Relaxed structures: Fm-3m Ir(100) on Fm-3m Au(100)

5 cells of Ir(100) on 4 of Au(100), with [031] along [011]; the film is strained by −4.0% and −4.0% in the plane and +3.0% along its normal. The learned potential PET-MAD placed the film on the substrate, for up to three pairs of terminations. DFT then relaxed up to 6 Å on each side of the interface, with the rest of the substrate held and the rest of the film rigid, and the same atoms of each slab alone.

The interface (Au24Ir35), relaxed in r2SCAN+rVV10:
59
Lattice="5.8147 0 0 0 5.8147 0 0 0 38.4" pbc="T T F"
Au 1.456 1.448 7.03
Au 4.364 1.448 7.03
Au 1.456 4.355 7.03
Au 4.364 4.355 7.03
Au 0.001 2.9 9.066
Au 2.908 2.9 9.066
Au 0.001 5.807 9.066
Au 2.908 5.807 9.066
Au 1.46 1.457 11.134
Au 4.368 1.457 11.134
Au 1.46 4.364 11.134
Au 4.368 4.364 11.134
Au 2.927 0.005 13.171
Au 2.915 2.925 13.171
Au 5.811 2.914 13.17
Au 0.007 5.809 13.17
Au 4.37 1.463 15.097
Au 1.46 4.368 15.098
Au 1.463 1.462 15.321
Au 4.368 4.37 15.466
Au 3.261 0.468 17.381
Au 5.479 2.462 17.382
Au 2.459 3.262 17.382
Au 0.466 5.482 17.381
Ir 4.939 0.306 19.635
Ir 1.463 1.467 19.578
Ir 3.801 2.627 19.636
Ir 0.302 3.805 19.635
Ir 2.624 4.943 19.636
Ir 4.37 4.374 21.539
Ir 3.199 0.887 21.555
Ir 5.541 2.047 21.555
Ir 2.043 3.203 21.555
Ir 0.883 5.545 21.555
Ir 4.95 0.303 23.531
Ir 3.79 2.63 23.531
Ir 0.299 3.794 23.531
Ir 2.626 4.954 23.531
Ir 1.463 1.467 23.553
Ir 3.207 0.885 25.524
Ir 5.533 2.048 25.524
Ir 2.044 3.211 25.524
Ir 4.37 4.374 25.524
Ir 0.881 5.537 25.524
Ir 4.952 0.303 27.503
Ir 1.463 1.466 27.503
Ir 3.789 2.629 27.503
Ir 0.301 3.792 27.503
Ir 2.626 4.955 27.503
Ir 3.21 0.884 29.474
Ir 5.536 2.047 29.474
Ir 2.047 3.21 29.474
Ir 4.373 4.373 29.474
Ir 0.884 5.536 29.474
Ir 4.958 0.302 31.387
Ir 1.469 1.465 31.387
Ir 3.795 2.628 31.387
Ir 0.306 3.791 31.387
Ir 2.632 4.954 31.387

The strained slab of Fm-3m Ir(100) alone (Ir35), relaxed in r2SCAN+rVV10:
35
Lattice="5.8147 0 0 0 5.8147 0 0 0 25.6" pbc="T T F"
Ir 4.948 0.308 6.913
Ir 1.459 1.471 6.913
Ir 3.785 2.634 6.913
Ir 0.296 3.797 6.913
Ir 2.622 4.96 6.913
Ir 3.204 0.889 8.832
Ir 5.53 2.053 8.832
Ir 2.041 3.215 8.832
Ir 4.367 4.378 8.832
Ir 0.878 5.541 8.832
Ir 4.949 0.308 10.81
Ir 1.46 1.471 10.81
Ir 3.786 2.634 10.81
Ir 0.297 3.797 10.81
Ir 2.623 4.96 10.81
Ir 3.204 0.89 12.8
Ir 5.529 2.053 12.8
Ir 2.041 3.216 12.8
Ir 4.367 4.378 12.8
Ir 0.878 5.541 12.8
Ir 4.949 0.307 14.779
Ir 1.46 1.47 14.779
Ir 3.786 2.633 14.779
Ir 0.297 3.796 14.779
Ir 2.623 4.959 14.779
Ir 3.207 0.888 16.749
Ir 5.533 2.051 16.749
Ir 2.044 3.214 16.749
Ir 4.37 4.377 16.749
Ir 0.881 5.54 16.749
Ir 4.954 0.306 18.662
Ir 1.466 1.469 18.662
Ir 3.792 2.632 18.662
Ir 0.303 3.795 18.662
Ir 2.628 4.958 18.662
